Relaxed structures: R-3m Ba3Nb2O8(01-12) on Pnma SrCO3(001)

2 cells of Ba3Nb2O8(01-12) on 3 of SrCO3(001), with [2-1-10] along [100]; the film is strained by −1.5% and −3.2% in the plane and +2.9% along its normal. The learned potential PET-MAD placed the film on the substrate, for up to three pairs of terminations. DFT then relaxed up to 6 Å on each side of the interface, with the rest of the substrate held and the rest of the film rigid, and the same atoms of each slab alone.

The interface (24 Ba, 30 C, 16 Nb, 154 O and 30 Sr atoms), relaxed in r2SCAN+rVV10:
254
Lattice="0 5.9142 0 -15.3223 0 0 0 0 53.76" pbc="T T F"
O -11.494 0.753 6.752
O -6.387 0.753 6.752
O -1.279 0.753 6.752
Sr -14.045 1.605 6.993
Sr -8.938 1.605 6.993
Sr -3.83 1.605 6.993
O -12.615 3.472 7.602
O -10.369 3.467 7.605
O -7.508 3.472 7.602
O -5.261 3.467 7.605
O -2.401 3.472 7.602
O -0.154 3.467 7.605
C -11.492 0.563 8.01
C -6.385 0.563 8.01
C -1.278 0.563 8.01
C -11.493 3.491 8.222
C -6.385 3.491 8.222
C -1.278 3.491 8.222
O -12.601 0.512 8.679
O -10.382 0.505 8.676
O -7.493 0.512 8.679
O -5.275 0.505 8.676
O -2.386 0.512 8.679
O -0.167 0.505 8.676
O -11.493 3.569 9.518
O -6.386 3.569 9.518
O -1.278 3.569 9.518
Sr -14.046 4.474 9.56
Sr -8.938 4.474 9.56
Sr -3.831 4.474 9.56
Sr -11.491 1.447 10.949
Sr -6.383 1.447 10.949
Sr -1.276 1.447 10.949
O -14.046 2.358 10.987
O -8.938 2.358 10.987
O -3.831 2.358 10.987
O -15.164 5.388 11.768
O -12.927 5.388 11.768
O -10.056 5.388 11.768
O -7.82 5.388 11.768
O -4.949 5.388 11.768
O -2.712 5.388 11.768
C -14.045 2.432 12.269
C -8.938 2.432 12.269
C -3.831 2.432 12.269
C -14.045 5.389 12.418
C -8.938 5.389 12.418
C -3.831 5.389 12.418
O -15.164 2.431 12.92
O -12.927 2.431 12.92
O -10.056 2.431 12.92
O -7.82 2.431 12.92
O -4.949 2.431 12.92
O -2.712 2.431 12.92
Sr -11.492 4.395 13.742
Sr -6.384 4.395 13.742
Sr -1.277 4.395 13.742
O -14.045 5.327 13.707
O -8.938 5.327 13.707
O -3.831 5.327 13.707
Sr -14.045 1.519 15.149
Sr -8.938 1.519 15.149
Sr -3.831 1.519 15.149
O -11.492 0.587 15.184
O -6.384 0.587 15.184
O -1.277 0.587 15.184
O -12.61 3.483 15.971
O -10.373 3.483 15.971
O -7.503 3.483 15.971
O -5.266 3.483 15.971
O -2.395 3.483 15.971
O -0.158 3.483 15.971
C -11.492 0.525 16.473
C -6.384 0.525 16.473
C -1.277 0.525 16.473
C -11.492 3.482 16.621
C -6.384 3.482 16.621
C -1.277 3.482 16.621
O -12.61 0.526 17.123
O -10.373 0.526 17.123
O -7.503 0.526 17.123
O -5.266 0.526 17.123
O -2.395 0.526 17.123
O -0.158 0.526 17.123
O -11.492 3.544 17.91
O -6.384 3.544 17.91
O -1.277 3.544 17.91
Sr -14.045 4.476 17.945
Sr -8.938 4.476 17.945
Sr -3.831 4.476 17.945
Sr -11.492 1.438 19.352
Sr -6.384 1.438 19.352
Sr -1.277 1.438 19.352
O -14.045 2.37 19.387
O -8.938 2.37 19.387
O -3.831 2.37 19.387
O -15.164 5.388 20.175
O -12.927 5.388 20.175
O -10.056 5.388 20.175
O -7.82 5.388 20.175
O -4.949 5.388 20.175
O -2.712 5.388 20.175
C -14.045 2.432 20.676
C -8.938 2.432 20.676
C -3.831 2.432 20.676
C -14.045 5.389 20.825
C -8.938 5.389 20.825
C -3.831 5.389 20.825
O -15.164 2.431 21.326
O -12.927 2.431 21.326
O -10.056 2.431 21.326
O -7.82 2.431 21.326
O -4.949 2.431 21.326
O -2.712 2.431 21.326
Sr -11.475 4.424 22.123
Sr -1.306 4.404 22.136
O -14.043 5.316 22.106
O -8.938 5.346 22.111
O -3.832 5.33 22.107
Sr -6.373 4.406 22.199
Sr -14.055 1.503 23.483
O -1.256 0.575 23.613
Sr -8.91 1.536 23.608
Sr -3.833 1.484 23.584
O -11.56 0.534 23.739
O -6.349 0.559 23.721
O -12.591 3.415 24.183
O -0.193 3.424 24.237
O -10.374 3.478 24.338
O -5.221 3.498 24.3
O -2.406 3.447 24.418
O -7.428 3.461 24.639
C -1.265 0.557 24.91
C -11.529 3.483 24.923
C -6.39 0.483 25.013
C -11.532 0.619 25.031
C -1.252 3.417 24.99
C -6.221 3.397 25.111
O -2.382 0.514 25.527
O -0.132 0.614 25.529
O -7.528 0.549 25.607
O -10.406 0.658 25.635
O -5.291 0.399 25.684
O -12.657 0.687 25.673
Sr -14.055 4.538 25.869
O -11.633 3.634 26.18
O -1.14 3.46 26.257
Sr -9.151 4.564 26.291
O -5.993 3.273 26.362
Sr -3.635 4.493 26.382
O -14.671 4.821 28.135
O -7.527 4.942 28.107
Ba -6.419 1.39 28.176
Ba -13.953 1.451 28.159
O -2.473 4.902 28.583
O -10.157 4.149 28.76
Nb -0.806 4.357 29.183
Nb -8.522 4.364 29.528
O -0.682 2.537 29.611
O -8.014 2.64 30.068
O -4.897 2.732 30.054
O -12.95 2.855 30.088
O -5.267 5.838 30.093
O -12.708 0.127 30.186
Ba -2.813 1.102 30.374
Ba -10.493 1.579 30.452
O -0.588 5.407 30.681
O -8.517 5.686 30.824
Nb -4.918 4.297 31.049
Nb -12.573 4.391 31.04
O -10.913 4.088 31.779
O -3.317 4.611 31.905
Ba -14.405 1.426 31.987
Ba -6.746 1.377 32.048
O -6.208 4.198 32.375
O -13.766 4.398 32.453
O -9.298 1.566 32.833
O -1.665 1.551 32.769
Ba -8.764 4.433 33.224
Ba -1.073 4.438 33.183
O -12.244 1.409 33.351
O -4.614 1.497 33.447
Nb -10.594 1.496 34.145
Nb -2.933 1.496 34.145
O -14.958 2.986 34.899
O -7.297 2.986 34.899
O -14.94 5.876 34.9
O -7.279 5.876 34.9
Ba -12.67 4.43 35.036
Ba -5.008 4.43 35.036
O -10.389 3.01 35.177
O -2.727 3.01 35.177
O -10.399 5.905 35.189
O -2.737 5.905 35.189
Nb -14.748 1.477 35.936
Nb -7.087 1.477 35.936
O -13.074 1.478 36.677
O -5.412 1.478 36.677
Ba -8.966 4.443 36.928
Ba -1.305 4.443 36.928
O -8.35 1.472 37.292
O -0.688 1.472 37.292
O -11.536 4.44 37.599
O -3.875 4.44 37.599
Ba -10.919 1.491 37.966
Ba -3.258 1.491 37.966
O -14.476 4.487 38.222
O -6.815 4.487 38.222
Nb -12.799 4.454 38.956
Nb -5.138 4.454 38.956
O -9.502 0.029 39.71
O -1.841 0.029 39.71
O -9.484 2.919 39.711
O -1.823 2.919 39.711
Ba -14.875 1.473 39.847
Ba -7.213 1.473 39.847
O -12.594 0.053 39.988
O -4.932 0.053 39.988
O -12.604 2.948 40
O -4.942 2.948 40
Nb -9.292 4.434 40.747
Nb -1.631 4.434 40.747
O -15.28 4.515 41.483
O -7.619 4.515 41.483
Ba -11.149 1.478 41.729
Ba -3.488 1.478 41.729
O -10.559 4.369 42.11
O -2.898 4.369 42.11
O -13.734 1.7 42.434
O -6.073 1.7 42.434
Ba -13.125 4.464 42.808
Ba -5.464 4.464 42.808
O -8.935 1.454 43.006
O -1.274 1.454 43.006
Nb -14.955 1.559 43.819
Nb -7.293 1.559 43.819
O -11.664 0.341 44.225
O -4.003 0.341 44.225
Ba -9.379 4.685 44.486
Ba -1.718 4.685 44.486
O -14.625 5.859 44.667
O -6.964 5.859 44.667
O -14.778 3.124 44.799
O -7.117 3.124 44.799
O -11.513 3.308 45.249
O -3.852 3.308 45.249
Nb -11.286 1.46 45.668
Nb -3.625 1.46 45.668
O -9.583 0.948 46.053
O -1.922 0.948 46.053
Ba -13.396 4.554 46.51
Ba -5.735 4.554 46.51
O -12.458 0.975 46.998
O -4.797 0.975 46.998

The strained slab of R-3m Ba3Nb2O8(01-12) alone (24 Ba, 16 Nb and 64 O atoms), relaxed in r2SCAN+rVV10:
104
Lattice="0 5.9142 0 -15.3223 0 0 0 0 33.6" pbc="T T F"
O -7.396 3.971 7.225
O -15.049 4.931 7.23
Ba -14.15 1.378 7.755
Ba -6.505 1.609 7.776
O -10.256 3.899 8.18
O -2.588 4.979 8.185
Nb -8.56 4.43 8.565
Nb -0.89 4.454 8.566
O -8.415 0.363 8.999
O -0.745 2.6 8.979
O -5.372 0.016 9.533
O -13.04 2.96 9.536
O -12.713 0.211 9.57
O -5.043 2.767 9.582
Ba -2.844 1.19 9.764
Ba -10.509 1.782 9.771
O -8.121 3.291 9.978
O -0.465 5.576 9.997
Nb -4.958 4.4 10.476
Nb -12.618 4.496 10.469
O -10.973 4.218 11.246
O -3.324 4.696 11.271
Ba -14.431 1.51 11.454
Ba -6.768 1.463 11.462
O -6.158 4.388 11.878
O -13.804 4.519 11.882
O -1.681 1.574 12.149
O -9.34 1.412 12.153
Ba -8.751 4.42 12.535
Ba -1.089 4.48 12.538
O -12.294 1.482 12.806
O -4.637 1.554 12.816
Nb -10.613 1.501 13.515
Nb -2.952 1.501 13.515
O -14.977 2.99 14.269
O -7.316 2.99 14.269
O -14.959 5.881 14.27
O -7.298 5.881 14.27
Ba -12.689 4.435 14.406
Ba -5.028 4.435 14.406
O -10.408 3.015 14.548
O -2.747 3.015 14.548
O -10.418 5.909 14.559
O -2.757 5.909 14.559
Nb -14.767 1.481 15.306
Nb -7.106 1.481 15.306
O -13.093 1.482 16.047
O -5.431 1.482 16.047
Ba -8.985 4.448 16.298
Ba -1.324 4.448 16.298
O -8.369 1.476 16.662
O -0.708 1.476 16.662
O -11.555 4.445 16.97
O -3.894 4.445 16.97
Ba -10.938 1.496 17.336
Ba -3.277 1.496 17.336
O -14.495 4.492 17.592
O -6.834 4.492 17.592
Nb -12.818 4.458 18.326
Nb -5.157 4.458 18.326
O -9.521 0.033 19.08
O -1.86 0.033 19.08
O -9.503 2.924 19.081
O -1.842 2.924 19.081
Ba -14.894 1.478 19.217
Ba -7.233 1.478 19.217
O -12.613 0.058 19.358
O -4.952 0.058 19.358
O -12.623 2.952 19.37
O -4.962 2.952 19.37
Nb -9.311 4.438 20.117
Nb -1.65 4.438 20.117
O -15.299 4.52 20.853
O -7.638 4.52 20.853
Ba -11.168 1.483 21.099
Ba -3.507 1.483 21.099
O -10.578 4.374 21.48
O -2.917 4.374 21.48
O -13.754 1.705 21.804
O -6.092 1.705 21.804
Ba -13.144 4.469 22.178
Ba -5.483 4.469 22.178
O -8.954 1.458 22.376
O -1.293 1.458 22.376
Nb -14.974 1.563 23.19
Nb -7.313 1.563 23.19
O -11.683 0.345 23.596
O -4.022 0.345 23.596
Ba -9.398 4.69 23.857
Ba -1.737 4.69 23.857
O -14.644 5.864 24.038
O -6.983 5.864 24.038
O -14.797 3.129 24.169
O -7.136 3.129 24.169
O -11.532 3.312 24.62
O -3.871 3.312 24.62
Nb -11.305 1.465 25.038
Nb -3.644 1.465 25.038
O -9.602 0.953 25.424
O -1.941 0.953 25.424
Ba -13.415 4.559 25.88
Ba -5.754 4.559 25.88
O -12.477 0.98 26.368
O -4.816 0.98 26.368
